Relaxed crystal structures

Rh18Zn10SiB8 (P4/mbm), relaxed in r2SCAN:
{"group": "P4/mbm", "cell": {"a": 17.685, "c": 2.85}, "sites": [["Rh", "4g", 0.0804, 0.5804, 0], ["Rh", "8i", 0.0488, 0.3265, 0], ["Rh", "8i", 0.0592, 0.9007, 0], ["Rh", "8i", 0.0891, 0.7428, 0], ["Rh", "8i", 0.1568, 0.2081, 0], ["Zn", "4h", 0.2127, 0.7127, 0.5], ["Zn", "4h", 0.3293, 0.8293, 0.5], ["Zn", "4h", 0.4499, 0.9499, 0.5], ["Zn", "8j", 0.0313, 0.1932, 0.5], ["Si", "2b", 0, 0, 0.5], ["B", "8j", 0.0382, 0.6645, 0.5], ["B", "8j", 0.1218, 0.8323, 0.5]]}

VRh18Zn10B8 (P4/mbm), relaxed in r2SCAN:
{"group": "P4/mbm", "cell": {"a": 17.726, "c": 2.855}, "sites": [["V", "2a", 0, 0, 0], ["Rh", "4h", 0.0806, 0.5806, 0.5], ["Rh", "8j", 0.0475, 0.3258, 0.5], ["Rh", "8j", 0.0653, 0.8995, 0.5], ["Rh", "8j", 0.0895, 0.743, 0.5], ["Rh", "8j", 0.1584, 0.2113, 0.5], ["Zn", "4g", 0.2123, 0.7123, 0], ["Zn", "4g", 0.3317, 0.8317, 0], ["Zn", "4g", 0.4496, 0.9496, 0], ["Zn", "8i", 0.0317, 0.188, 0], ["B", "8i", 0.0386, 0.6645, 0], ["B", "8i", 0.126, 0.8297, 0]]}

ScRh18Zn10B8 (P4/mbm), relaxed in r2SCAN:
{"group": "P4/mbm", "cell": {"a": 17.766, "c": 2.877}, "sites": [["Sc", "2a", 0, 0, 0], ["Rh", "4h", 0.0788, 0.5788, 0.5], ["Rh", "8j", 0.0466, 0.3248, 0.5], ["Rh", "8j", 0.0685, 0.8945, 0.5], ["Rh", "8j", 0.0917, 0.7399, 0.5], ["Rh", "8j", 0.16, 0.2133, 0.5], ["Zn", "4g", 0.2129, 0.7129, 0], ["Zn", "4g", 0.3332, 0.8332, 0], ["Zn", "4g", 0.4489, 0.9489, 0], ["Zn", "8i", 0.0329, 0.1864, 0], ["B", "8i", 0.039, 0.6638, 0], ["B", "8i", 0.1275, 0.8277, 0]]}

CoRh18Zn10B8 (P4/mbm), relaxed in r2SCAN:
{"group": "P4/mbm", "cell": {"a": 17.703, "c": 2.853}, "sites": [["Co", "2a", 0, 0, 0], ["Rh", "4h", 0.0806, 0.5806, 0.5], ["Rh", "8j", 0.0476, 0.3256, 0.5], ["Rh", "8j", 0.0658, 0.8989, 0.5], ["Rh", "8j", 0.09, 0.7424, 0.5], ["Rh", "8j", 0.1592, 0.2114, 0.5], ["Zn", "4g", 0.2123, 0.7123, 0], ["Zn", "4g", 0.3315, 0.8315, 0], ["Zn", "4g", 0.4495, 0.9495, 0], ["Zn", "8i", 0.0319, 0.187, 0], ["B", "8i", 0.039, 0.6652, 0], ["B", "8i", 0.1236, 0.8325, 0]]}

Rh18Zn10GeB8 (P4/mbm), relaxed in r2SCAN:
{"group": "P4/mbm", "cell": {"a": 17.72, "c": 2.857}, "sites": [["Rh", "4g", 0.0796, 0.5796, 0], ["Rh", "8i", 0.0488, 0.3268, 0], ["Rh", "8i", 0.0591, 0.8972, 0], ["Rh", "8i", 0.0899, 0.7411, 0], ["Rh", "8i", 0.1573, 0.2081, 0], ["Zn", "4h", 0.213, 0.713, 0.5], ["Zn", "4h", 0.3293, 0.8293, 0.5], ["Zn", "4h", 0.4499, 0.9499, 0.5], ["Zn", "8j", 0.0318, 0.1949, 0.5], ["Ge", "2b", 0, 0, 0.5], ["B", "8j", 0.038, 0.664, 0.5], ["B", "8j", 0.1219, 0.831, 0.5]]}

Rh18Zn10AlB8 (P4/mbm), relaxed in r2SCAN:
{"group": "P4/mbm", "cell": {"a": 17.693, "c": 2.858}, "sites": [["Rh", "4g", 0.0802, 0.5802, 0], ["Rh", "8i", 0.0477, 0.3255, 0], ["Rh", "8i", 0.0647, 0.8996, 0], ["Rh", "8i", 0.09, 0.7425, 0], ["Rh", "8i", 0.1587, 0.2109, 0], ["Zn", "4h", 0.2126, 0.7126, 0.5], ["Zn", "4h", 0.3314, 0.8314, 0.5], ["Zn", "4h", 0.4494, 0.9494, 0.5], ["Zn", "8j", 0.0318, 0.1883, 0.5], ["Al", "2b", 0, 0, 0.5], ["B", "8j", 0.0389, 0.6649, 0.5], ["B", "8j", 0.1239, 0.8319, 0.5]]}

Rh18Zn10SnB8 (P4/mbm), relaxed in r2SCAN:
{"group": "P4/mbm", "cell": {"a": 17.81, "c": 2.874}, "sites": [["Rh", "4g", 0.0776, 0.5776, 0], ["Rh", "8i", 0.0482, 0.3265, 0], ["Rh", "8i", 0.0608, 0.8898, 0], ["Rh", "8i", 0.0923, 0.7371, 0], ["Rh", "8i", 0.1589, 0.2096, 0], ["Zn", "4h", 0.2138, 0.7138, 0.5], ["Zn", "4h", 0.3305, 0.8305, 0.5], ["Zn", "4h", 0.4493, 0.9493, 0.5], ["Zn", "8j", 0.0332, 0.1961, 0.5], ["Sn", "2b", 0, 0, 0.5], ["B", "8j", 0.038, 0.6626, 0.5], ["B", "8j", 0.1239, 0.8266, 0.5]]}

CrRh18Zn10B8 (P4/mbm), relaxed in r2SCAN:
{"group": "P4/mbm", "cell": {"a": 17.732, "c": 2.856}, "sites": [["Cr", "2a", 0, 0, 0], ["Rh", "4h", 0.0804, 0.5804, 0.5], ["Rh", "8j", 0.0473, 0.3255, 0.5], ["Rh", "8j", 0.0668, 0.8979, 0.5], ["Rh", "8j", 0.0901, 0.7422, 0.5], ["Rh", "8j", 0.1593, 0.2121, 0.5], ["Zn", "4g", 0.2122, 0.7122, 0], ["Zn", "4g", 0.3322, 0.8322, 0], ["Zn", "4g", 0.4495, 0.9495, 0], ["Zn", "8i", 0.0321, 0.1861, 0], ["B", "8i", 0.0389, 0.6647, 0], ["B", "8i", 0.1258, 0.8302, 0]]}

MoRh18Zn10B8 (P4/mbm), relaxed in r2SCAN:
{"group": "P4/mbm", "cell": {"a": 17.818, "c": 2.85}, "sites": [["Mo", "2a", 0, 0, 0], ["Rh", "4h", 0.0793, 0.5793, 0.5], ["Rh", "8j", 0.0471, 0.3256, 0.5], ["Rh", "8j", 0.0647, 0.894, 0.5], ["Rh", "8j", 0.0913, 0.7402, 0.5], ["Rh", "8j", 0.1588, 0.2115, 0.5], ["Zn", "4g", 0.213, 0.713, 0], ["Zn", "4g", 0.3321, 0.8321, 0], ["Zn", "4g", 0.4494, 0.9494, 0], ["Zn", "8i", 0.0328, 0.1898, 0], ["B", "8i", 0.0386, 0.6634, 0], ["B", "8i", 0.1271, 0.8266, 0]]}

Rh18Zn10SnB8 (Amm2), no spin, relaxed in r2SCAN:
{"group": "Amm2", "cell": {"a": 2.864, "b": 25.082, "c": 25.388}, "sites": [["Sn", "4d", 0, 0.2432, 0.002], ["Rh", "2b", 0.5, 0, 0.1788], ["Rh", "2b", 0.5, 0, 0.3331], ["Rh", "4e", 0.5, 0.0614, 0.6417], ["Rh", "4e", 0.5, 0.0615, 0.8635], ["Rh", "4e", 0.5, 0.0625, 0.0856], ["Rh", "4e", 0.5, 0.0666, 0.5281], ["Rh", "4e", 0.5, 0.0749, 0.9748], ["Rh", "4e", 0.5, 0.0745, 0.4189], ["Rh", "4e", 0.5, 0.0786, 0.7529], ["Rh", "4e", 0.5, 0.1091, 0.1873], ["Rh", "4e", 0.5, 0.1114, 0.3173], ["Rh", "4e", 0.5, 0.1633, 0.6782], ["Rh", "4e", 0.5, 0.1639, 0.0423], ["Rh", "4e", 0.5, 0.1647, 0.8276], ["Rh", "4e", 0.5, 0.167, 0.4805], ["Rh", "4e", 0.5, 0.2245, 0.3113], ["Rh", "4e", 0.5, 0.2273, 0.1906], ["Rh", "4e", 0.5, 0.2277, 0.5888], ["Rh", "4e", 0.5, 0.2361, 0.9129], ["Zn", "2a", 0, 0, 0.0266], ["Zn", "2a", 0, 0, 0.4664], ["Zn", "2a", 0, 0, 0.5821], ["Zn", "2a", 0, 0, 0.7027], ["Zn", "2a", 0, 0, 0.8029], ["Zn", "2a", 0, 0, 0.9252], ["Zn", "4d", 0, 0.0513, 0.2543], ["Zn", "4d", 0, 0.1365, 0.5836], ["Zn", "4d", 0, 0.14, 0.9164], ["Zn", "4d", 0, 0.1658, 0.2503], ["Zn", "4d", 0, 0.1714, 0.3881], ["Zn", "4d", 0, 0.1713, 0.125], ["Zn", "4d", 0, 0.2091, 0.7523], ["B", "4d", 0, 0.0598, 0.15], ["B", "4d", 0, 0.0628, 0.3551], ["B", "4d", 0, 0.0993, 0.6898], ["B", "4d", 0, 0.0996, 0.8156], ["B", "4d", 0, 0.1019, 0.0308], ["B", "4d", 0, 0.1042, 0.4795], ["B", "4d", 0, 0.2251, 0.6508], ["B", "4d", 0, 0.2281, 0.8508]]}

NiRh18Zn10B8 (P4/mbm), relaxed in r2SCAN:
{"group": "P4/mbm", "cell": {"a": 17.681, "c": 2.852}, "sites": [["Ni", "2a", 0, 0, 0], ["Rh", "4h", 0.0808, 0.5808, 0.5], ["Rh", "8j", 0.0476, 0.3256, 0.5], ["Rh", "8j", 0.0652, 0.8999, 0.5], ["Rh", "8j", 0.09, 0.7429, 0.5], ["Rh", "8j", 0.1587, 0.2112, 0.5], ["Zn", "4g", 0.2125, 0.7125, 0], ["Zn", "4g", 0.3314, 0.8314, 0], ["Zn", "4g", 0.4495, 0.9495, 0], ["Zn", "8i", 0.0316, 0.1863, 0], ["B", "8i", 0.0391, 0.6655, 0], ["B", "8i", 0.1234, 0.8334, 0]]}

TiRh18Zn10B8 (P4/mbm), relaxed in r2SCAN:
{"group": "P4/mbm", "cell": {"a": 17.714, "c": 2.87}, "sites": [["Ti", "2a", 0, 0, 0], ["Rh", "4h", 0.0802, 0.5802, 0.5], ["Rh", "8j", 0.0474, 0.3256, 0.5], ["Rh", "8j", 0.0663, 0.899, 0.5], ["Rh", "8j", 0.0898, 0.7425, 0.5], ["Rh", "8j", 0.1587, 0.2118, 0.5], ["Zn", "4g", 0.2123, 0.7123, 0], ["Zn", "4g", 0.332, 0.832, 0], ["Zn", "4g", 0.4494, 0.9494, 0], ["Zn", "8i", 0.0319, 0.1877, 0], ["B", "8i", 0.0386, 0.6643, 0], ["B", "8i", 0.1266, 0.8291, 0]]}
